Relaxed structures from a DFT study of HNMe2 adsorbed on β-Si3N4(0001) with 6.0 OH and 6.0 NH per nm²

They can include metastable forms and reference structures, such as a clean host or a free molecule. Learned potentials proposed many of the starting structures, and made any amorphous part.

A slab (C2H43N61O9Si45), relaxed in r2SCAN+rVV10 with the first 60 atoms held:
160
Lattice="13.1581 0 0 -6.5791 11.3953 0 0 0 29" pbc="T T F"
H 10.907 0.976 5
H 6.859 1.361 5
H 1.971 1.461 5
H 4.328 4.775 5
H 0.28 5.159 5
H 8.55 5.26 5
H -2.251 8.573 5
H 6.859 8.957 5
H 1.971 9.058 5
H 4.546 1.866 5.36
H -0.657 2.727 5.36
H 9.268 3.005 5.359
H -2.033 5.664 5.36
H 5.922 6.525 5.36
H 2.689 6.803 5.359
H 4.546 9.463 5.36
H -0.657 10.323 5.36
H -3.89 10.602 5.359
N 8.772 0 6.197
Si 10.487 0.212 6.197
Si 7.731 1.379 6.197
Si 1.52 2.207 6.197
N -0.203 2.392 6.197
N 4.609 2.426 6.197
N 8.752 2.779 6.197
N 2.193 3.798 6.197
Si 3.908 4.011 6.197
Si 1.152 5.177 6.197
Si 8.099 6.006 6.197
N -1.97 6.225 6.197
N 6.376 6.191 6.197
N 2.173 6.577 6.197
N -4.386 7.597 6.197
Si -2.672 7.809 6.197
Si 7.731 8.975 6.197
Si 1.52 9.804 6.197
N -0.203 9.989 6.197
N 4.609 10.023 6.197
N -4.406 10.375 6.197
N 4.386 0 7.649
N 10.985 1.02 7.649
N 1.97 1.372 7.649
N 6.782 1.406 7.649
Si 5.059 1.591 7.649
Si -1.152 2.42 7.649
Si 9.251 3.586 7.649
N -2.193 3.799 7.649
N 4.406 4.818 7.649
N 0.203 5.205 7.649
N 8.549 5.171 7.649
Si -1.52 5.389 7.649
Si 5.427 6.218 7.649
Si 2.672 7.384 7.649
N 4.386 7.597 7.649
N -2.173 8.617 7.649
N 1.97 8.969 7.649
N 6.782 9.003 7.649
Si 5.059 9.188 7.649
Si -1.152 10.017 7.649
Si -3.908 11.183 7.649
Si 10.488 0.202 9.102
Si 7.74 1.391 9.096
Si 1.506 2.211 9.095
N -0.219 2.393 9.098
N 4.615 2.411 9.099
N 8.762 2.793 9.099
N 2.194 3.8 9.123
Si 3.914 3.999 9.1
Si 1.16 5.19 9.101
Si 8.084 6.007 9.099
N -1.965 6.205 9.102
N 6.358 6.2 9.101
N 2.19 6.587 9.099
N -4.387 7.597 9.124
Si -2.665 7.793 9.098
Si 7.738 8.988 9.099
Si 1.506 9.806 9.096
N -0.22 9.99 9.099
N 4.613 10.007 9.102
N -4.39 10.386 9.098
N 2.189 11.394 9.111
N 10.978 0.998 10.55
N 1.97 1.381 10.539
N 6.8 1.43 10.546
N 1.943 8.968 10.545
Si 5.082 1.589 10.56
Si -1.165 2.394 10.563
Si 9.245 3.602 10.565
N 4.42 4.797 10.551
N 0.221 5.228 10.553
N 8.521 5.175 10.551
Si -1.5 5.376 10.565
Si 5.414 6.211 10.564
Si 2.665 7.4 10.564
N -2.163 8.589 10.551
N 6.8 9.037 10.554
Si 5.076 9.198 10.572
Si -1.16 9.998 10.563
Si -3.902 11.203 10.553
N 10.964 3.793 10.659
N 4.386 7.606 10.671
N -2.184 11.394 10.66
N -0.139 2.403 11.923
Si 10.478 0.253 12.046
Si 7.735 1.355 12.01
Si 1.542 2.219 12.001
N 4.574 2.445 11.969
N 8.755 2.737 11.975
Si 3.899 4.023 12.02
Si 1.147 5.145 12.024
Si 8.117 6.018 12.017
N -2.013 6.236 11.972
N 6.413 6.229 11.97
N 2.18 6.522 11.966
Si -2.684 7.813 12.017
Si 7.737 8.965 12.017
Si 1.539 9.816 12.007
N -0.169 10.007 11.973
N 4.579 10.057 11.994
N -4.379 10.335 11.971
N 2.19 11.391 12.112
N 2.204 3.795 12.162
N -4.385 7.602 12.154
H 4.112 1.824 12.631
H 9.537 2.616 12.622
H -2.478 5.613 12.633
H 2.949 6.435 12.63
H 6.109 6.944 12.63
H 4.071 9.435 12.626
H -3.585 10.202 12.6
H -0.464 10.734 12.625
H -0.589 2.792 12.742
H 1.938 0.39 13.097
H 5.98 9.556 13.141
H 6.031 1.957 13.242
H 8.471 4.225 13.21
H 5.281 5.205 13.235
H -0.552 5.768 13.245
H 1.88 8.034 13.23
H -1.308 9.006 13.224
O 10.849 1.165 13.311
O 2.045 1.344 13.298
O 6.751 1.31 13.315
O 4.367 4.887 13.324
O 0.184 5.142 13.341
O 8.634 5.179 13.318
O -2.222 8.687 13.317
O 2.07 8.983 13.31
O 6.741 8.965 13.311
H 11.688 1.111 13.953
H 0.5 1.175 14.701
N -0.451 1.174 15.061
H -0.431 3.276 15.095
H 6.221 10.501 15.406
C -0.702 2.444 15.747
C 12.498 0.014 15.929
H 11.393 2.517 15.984
H 4.858 11.334 16.174
H -0.13 2.531 16.677
H 13.067 0.088 16.862

A slab (C2H43N61O9Si45), relaxed in r2SCAN+rVV10 with the first 60 atoms held:
160
Lattice="13.1581 0 0 -6.5791 11.3953 0 0 0 29" pbc="T T F"
H 10.907 0.976 5
H 6.859 1.361 5
H 1.971 1.461 5
H 4.328 4.775 5
H 0.28 5.159 5
H 8.55 5.26 5
H -2.251 8.573 5
H 6.859 8.957 5
H 1.971 9.058 5
H 4.546 1.866 5.36
H -0.657 2.727 5.36
H 9.268 3.005 5.359
H -2.033 5.664 5.36
H 5.922 6.525 5.36
H 2.689 6.803 5.359
H 4.546 9.463 5.36
H -0.657 10.323 5.36
H -3.89 10.602 5.359
N 8.772 0 6.197
Si 10.487 0.212 6.197
Si 7.731 1.379 6.197
Si 1.52 2.207 6.197
N -0.203 2.392 6.197
N 4.609 2.426 6.197
N 8.752 2.779 6.197
N 2.193 3.798 6.197
Si 3.908 4.011 6.197
Si 1.152 5.177 6.197
Si 8.099 6.006 6.197
N -1.97 6.225 6.197
N 6.376 6.191 6.197
N 2.173 6.577 6.197
N -4.386 7.597 6.197
Si -2.672 7.809 6.197
Si 7.731 8.975 6.197
Si 1.52 9.804 6.197
N -0.203 9.989 6.197
N 4.609 10.023 6.197
N -4.406 10.375 6.197
N 4.386 0 7.649
N 10.985 1.02 7.649
N 1.97 1.372 7.649
N 6.782 1.406 7.649
Si 5.059 1.591 7.649
Si -1.152 2.42 7.649
Si 9.251 3.586 7.649
N -2.193 3.799 7.649
N 4.406 4.818 7.649
N 0.203 5.205 7.649
N 8.549 5.171 7.649
Si -1.52 5.389 7.649
Si 5.427 6.218 7.649
Si 2.672 7.384 7.649
N 4.386 7.597 7.649
N -2.173 8.617 7.649
N 1.97 8.969 7.649
N 6.782 9.003 7.649
Si 5.059 9.188 7.649
Si -1.152 10.017 7.649
Si -3.908 11.183 7.649
N 8.77 0 9.123
Si 10.491 0.199 9.095
Si 7.738 1.39 9.099
Si 1.505 2.208 9.099
N -0.22 2.401 9.099
N 4.609 2.406 9.101
N 8.763 2.791 9.099
N 2.193 3.798 9.124
Si 3.914 3.997 9.099
Si 1.162 5.191 9.098
Si 8.084 6.008 9.096
N -1.963 6.209 9.099
N 6.358 6.192 9.099
N 2.188 6.591 9.102
N -4.383 7.595 9.111
Si -2.666 7.796 9.096
Si 7.739 8.982 9.102
Si 1.504 9.805 9.101
N -0.221 9.998 9.099
N 4.616 10.009 9.098
N -4.394 10.387 9.102
N 10.977 1.015 10.539
N 8.52 5.174 10.546
N -2.159 8.594 10.545
N 6.804 9.008 10.55
N 1.932 1.371 10.554
N 6.794 1.43 10.551
Si 5.072 1.583 10.564
Si -1.172 2.415 10.553
Si 9.241 3.607 10.56
N 4.416 4.792 10.551
N 0.222 5.228 10.551
Si -1.499 5.392 10.563
Si 5.417 6.206 10.565
Si 2.673 7.409 10.565
N 1.94 8.973 10.553
Si 5.088 9.189 10.563
Si -1.162 10.004 10.564
Si -3.925 11.192 10.572
N -2.196 3.807 10.66
N 4.391 7.598 10.659
N -2.201 11.391 10.671
N 4.567 10.073 11.923
Si 10.465 0.226 12.001
Si 7.724 1.365 12.02
Si 1.526 2.218 12.017
N -0.182 2.435 11.972
N 4.557 2.44 11.97
N 8.753 2.739 11.969
Si 3.888 4.02 12.017
Si 1.155 5.164 12.017
Si 8.117 6.021 12.01
N -2.003 6.246 11.973
N 6.41 6.213 11.975
N 2.185 6.535 11.972
Si -2.692 7.82 12.007
Si 7.7 8.948 12.046
Si 1.55 9.816 12.024
N -0.159 10.022 11.967
N -4.42 10.332 11.994
N -4.38 7.596 12.112
N 8.769 0.011 12.162
N 2.188 3.797 12.154
H 4.09 1.818 12.63
H 9.523 2.65 12.631
H -0.464 3.189 12.601
H -2.485 5.626 12.625
H 2.956 6.443 12.633
H 6.124 6.951 12.622
H -3.628 10.203 12.626
H -0.468 10.732 12.63
H 4.453 9.489 12.742
H 1.894 0.401 13.14
H 11.852 1.481 13.1
H 6.01 1.971 13.235
H 8.447 4.245 13.242
H 5.263 5.224 13.21
H -0.567 5.759 13.224
H 1.86 8.033 13.246
H -1.319 9.007 13.23
O 10.97 1.098 13.299
O 6.742 1.339 13.324
O 2.024 1.356 13.311
O 4.356 4.888 13.318
O 0.167 5.128 13.317
O 8.647 5.192 13.315
O -2.236 8.696 13.31
O 6.724 8.812 13.311
O 2.035 8.984 13.341
H 6.349 9.565 13.953
H 5.292 11.228 14.704
H 3.967 9.352 15.109
N 5.782 10.411 15.062
H 0.934 0.155 15.393
C 4.823 9.547 15.756
C 6.891 10.827 15.921
H 5.307 8.597 15.992
H -5.658 9.954 16.164
H 4.461 9.996 16.687
H 6.543 11.279 16.857

A slab (C2H43N61O9Si45), relaxed in r2SCAN+rVV10 with the first 60 atoms held:
160
Lattice="13.1581 0 0 -6.5791 11.3953 0 0 0 29" pbc="T T F"
H 10.907 0.976 5
H 6.859 1.361 5
H 1.971 1.461 5
H 4.328 4.775 5
H 0.28 5.159 5
H 8.55 5.26 5
H -2.251 8.573 5
H 6.859 8.957 5
H 1.971 9.058 5
H 4.546 1.866 5.36
H -0.657 2.727 5.36
H 9.268 3.005 5.359
H -2.033 5.664 5.36
H 5.922 6.525 5.36
H 2.689 6.803 5.359
H 4.546 9.463 5.36
H -0.657 10.323 5.36
H -3.89 10.602 5.359
N 8.772 0 6.197
Si 10.487 0.212 6.197
Si 7.731 1.379 6.197
Si 1.52 2.207 6.197
N -0.203 2.392 6.197
N 4.609 2.426 6.197
N 8.752 2.779 6.197
N 2.193 3.798 6.197
Si 3.908 4.011 6.197
Si 1.152 5.177 6.197
Si 8.099 6.006 6.197
N -1.97 6.225 6.197
N 6.376 6.191 6.197
N 2.173 6.577 6.197
N -4.386 7.597 6.197
Si -2.672 7.809 6.197
Si 7.731 8.975 6.197
Si 1.52 9.804 6.197
N -0.203 9.989 6.197
N 4.609 10.023 6.197
N -4.406 10.375 6.197
N 4.386 0 7.649
N 10.985 1.02 7.649
N 1.97 1.372 7.649
N 6.782 1.406 7.649
Si 5.059 1.591 7.649
Si -1.152 2.42 7.649
Si 9.251 3.586 7.649
N -2.193 3.799 7.649
N 4.406 4.818 7.649
N 0.203 5.205 7.649
N 8.549 5.171 7.649
Si -1.52 5.389 7.649
Si 5.427 6.218 7.649
Si 2.672 7.384 7.649
N 4.386 7.597 7.649
N -2.173 8.617 7.649
N 1.97 8.969 7.649
N 6.782 9.003 7.649
Si 5.059 9.188 7.649
Si -1.152 10.017 7.649
Si -3.908 11.183 7.649
N 8.771 0.001 9.124
Si 10.493 0.196 9.098
Si 7.738 1.391 9.099
Si 1.506 2.209 9.096
N -0.221 2.393 9.099
N 4.613 2.41 9.102
N 8.768 2.789 9.098
N 2.189 3.797 9.111
Si 3.909 4 9.102
Si 1.161 5.189 9.096
Si 8.085 6.009 9.095
N -1.964 6.209 9.099
N 6.36 6.192 9.098
N 2.183 6.591 9.099
N -4.385 7.599 9.123
Si -2.665 7.797 9.099
Si 7.739 8.989 9.101
Si 1.505 9.806 9.099
N -0.221 9.999 9.101
N 4.614 10.004 9.102
N -4.389 10.386 9.099
N 1.943 1.372 10.545
N 0.22 5.228 10.546
N 8.549 5.18 10.539
N 10.995 0.993 10.551
N 6.8 1.44 10.554
Si 5.076 1.601 10.572
Si -1.16 2.401 10.563
Si 9.256 3.606 10.553
N 4.4 4.797 10.55
Si -1.497 5.387 10.56
Si 5.414 6.193 10.563
Si 2.666 7.4 10.565
N -2.159 8.595 10.551
N 1.942 8.973 10.551
N 6.8 9.027 10.553
Si 5.08 9.175 10.565
Si -1.165 10.01 10.564
Si -3.914 11.198 10.564
N 4.386 0.009 10.671
N -2.184 3.797 10.661
N 4.385 7.592 10.659
N 6.441 6.203 11.923
Si 10.474 0.216 12.017
Si 7.737 1.368 12.017
Si 1.539 2.22 12.007
N -0.168 2.41 11.973
N 4.579 2.46 11.994
N 8.778 2.739 11.972
Si 3.9 4.051 12.047
Si 1.156 5.154 12.01
Si 8.122 6.018 12
N -2.005 6.244 11.969
N 2.175 6.536 11.975
Si -2.68 7.822 12.02
Si 7.726 8.944 12.024
Si 1.538 9.817 12.017
N -0.165 10.027 11.97
N 4.567 10.035 11.972
N -4.4 10.322 11.967
N 2.19 3.794 12.112
N 8.774 0.005 12.154
N -4.375 7.595 12.162
H 4.072 1.839 12.626
H 9.571 2.608 12.602
H -0.464 3.137 12.625
H -2.466 5.622 12.632
H 2.958 6.415 12.622
H 4.101 9.412 12.632
H -3.63 10.233 12.63
H -0.47 10.743 12.63
H 5.993 6.599 12.74
H 5.98 1.957 13.143
H 8.511 4.192 13.106
H 1.88 0.438 13.23
H 11.85 1.409 13.224
H -0.547 5.756 13.243
H 1.893 8.024 13.21
H -1.298 9.004 13.235
H 6.026 9.566 13.244
O 10.936 1.09 13.318
O 2.07 1.387 13.31
O 6.742 1.366 13.312
O 4.269 4.964 13.312
O 0.172 5.109 13.315
O 8.625 5.147 13.3
O -2.212 8.686 13.324
O 6.762 8.94 13.341
O 2.056 8.978 13.317
H 5.111 4.927 13.952
H 7.079 5.067 14.7
N 6.129 5.018 15.061
H 6.046 7.117 15.121
H 6.324 2.953 15.377
C 5.817 6.265 15.764
C 5.979 3.838 15.913
H 4.753 6.283 16.003
H 4.924 3.707 16.16
H 6.387 6.368 16.694
H 6.546 3.927 16.846
